Relaxed point defects in CaAu3Ga3 (P21/m)

Each is one defect in a periodic cell, named by the atoms that it adds and removes. Nearby atoms may have rearranged, and its site needn't be the most stable one. Unless it was free, the lattice is the bulk crystal's, which may come from another functional.

One interstitial Ne atom (Au30Ca10Ga30Ne), relaxed in r2SCAN with the lattice free:
71
Lattice="-4.1183 -4.6322 -8.6273 6.879 -9.2784 -0.0012 -6.8444 -13.8918 -0.0109" pbc="T T T"
Au -2.508 -24.155 -8.257
Au -2.468 -19.671 -8.279
Au -2.459 -15.161 -8.274
Ga -5.076 -24.417 -8.059
Ga -5.06 -19.601 -8.094
Au -9.335 -19.248 -7.98
Ga 1.778 -15.08 -7.969
Ga -5.13 -14.998 -7.966
Au -2.427 -10.838 -8.032
Ga -5.027 -10.393 -7.941
Ga -1.018 -21.922 -7.588
Ga -1.007 -17.411 -7.575
Ga -7.77 -17.018 -7.47
Ga -0.888 -13.081 -7.48
Ga -7.324 -20.762 -7.359
Ga -0.432 -9.308 -7.345
Ca -3.877 -17.363 -6.316
Ca -3.956 -22.001 -6.217
Ca -3.797 -8.055 -6.247
Ca -4.042 -12.747 -6.098
Ca 2.854 -12.723 -6.099
Ga -1.623 -19.709 -5.758
Ga -8.49 -14.93 -5.76
Ga -1.71 -15.097 -5.698
Au -5.808 -19.712 -5.52
Au -5.824 -15.09 -5.493
Au 1.032 -15.129 -5.502
Ga -1.781 -10.495 -5.468
Au -5.799 -10.271 -5.481
Au 1.013 -10.412 -5.42
Ga -1.808 -5.687 -5.373
Au -0.639 -21.96 -4.951
Au -0.857 -17.391 -4.918
Au -0.818 -12.793 -4.869
Au -7.762 -17.271 -4.825
Au -0.886 -8.066 -4.725
Au 3.411 -10.432 -3.863
Au -3.533 -19.744 -3.809
Au -5.215 -17.413 -3.792
Au -3.576 -15.039 -3.713
Au -3.624 -10.356 -3.675
Au 3.148 -14.974 -3.602
Au 1.519 -17.341 -3.434
Au -5.325 -12.71 -3.258
Au 1.54 -12.594 -3.325
Au 1.578 -8.167 -3.318
Ga -2.535 -22.037 -3.077
Ga -2.68 -17.39 -3.021
Ga -2.676 -12.687 -2.969
Ga 4.254 -12.732 -2.864
Ga -2.719 -8.006 -2.901
Ca -0.306 -19.651 -2.619
Ca -0.333 -15.02 -2.641
Ca -0.353 -10.401 -2.556
Ca -7.012 -15.088 -2.526
Ca -0.089 -5.754 -2.489
Ga -3.214 -19.876 -1.189
Ga 3.765 -10.467 -1.191
Ga -3.246 -14.795 -1.116
Ga -3.162 -10.349 -1.089
Ga -3.042 -5.756 -1.05
Ga 1.014 -17.29 -0.899
Ne 1.527 -3.446 -0.871
Ga 0.976 -12.764 -0.844
Ga -5.897 -12.566 -0.765
Ga 0.982 -8.252 -0.802
Au -1.596 -17.366 -0.663
Au 5.169 -8.176 -0.56
Au -1.668 -12.652 -0.518
Au -1.669 -8.061 -0.47
Au -1.643 -3.471 -0.432
